Relaxed structures from a DFT study of a free-standing 1.93 nm thick (001) film of Al3Ti (I4/mmm); D022 structure, 9 atomic layers, both faces Al-terminated

They can include metastable forms, forms that only their symmetry keeps from distorting, and reference structures, such as a clean host or a free molecule. Many lattices were held, and may come from another functional.

A film (14 Al and 4 Ti atoms), relaxed in PBEsol:
18
Lattice="3.8223 0 0 0 3.8223 0 0 0 32.1" pbc="T T F"
Al 1.911 0 7.636
Al 0 1.911 7.636
Ti 1.911 1.911 9.626
Al 0 0 9.735
Al 1.911 0 11.786
Al 0 1.911 11.786
Ti 0 0 13.91
Al 1.911 1.911 13.938
Al 1.911 0 16.05
Al 0 1.911 16.05
Al 0 0 18.162
Ti 1.911 1.911 18.19
Al 1.911 0 20.314
Al 0 1.911 20.314
Al 1.911 1.911 22.365
Ti 0 0 22.474
Al 1.911 0 24.464
Al 0 1.911 24.464

A film (14 Al and 4 Ti atoms), relaxed in r2SCAN:
18
Lattice="3.8223 0 0 0 3.8223 0 0 0 32.1" pbc="T T F"
Al 1.911 0 7.638
Al 0 1.911 7.638
Ti 1.911 1.911 9.622
Al 0 0 9.736
Al 1.911 0 11.786
Al 0 1.911 11.786
Ti 0 0 13.908
Al 1.911 1.911 13.939
Al 1.911 0 16.05
Al 0 1.911 16.05
Al 0 0 18.161
Ti 1.911 1.911 18.192
Al 1.911 0 20.314
Al 0 1.911 20.314
Al 1.911 1.911 22.364
Ti 0 0 22.478
Al 1.911 0 24.462
Al 0 1.911 24.462
